Relaxed structures from a DFT study of a free-standing (01-11) film of 2 cation layers cut from hexagonal (P-3m1) La2O3; indexed on a 3.9 × 3.9 × 6.1 Å cell, bare

They can include metastable forms, forms that only their symmetry keeps from distorting, and reference structures, such as a clean host or a free molecule. Many lattices were held, and may come from another functional. Learned potentials proposed many of the starting structures, and made any amorphous part.

A film (4 La and 6 O atoms), relaxed in r2SCAN+rVV10:
10
Lattice="3.9274 0 0 1.9637 6.9654 0 0 0 18.7" pbc="T T F"
O 3.922 6.955 7.007
La 3.921 1.088 7.604
O 1.966 3.093 8.11
La 3.922 4.89 8.198
O 1.959 6.032 8.84
O 3.926 1.629 9.86
La 1.963 2.772 10.501
O 3.921 4.567 10.589
La 1.963 6.574 11.095
O 1.962 0.707 11.693
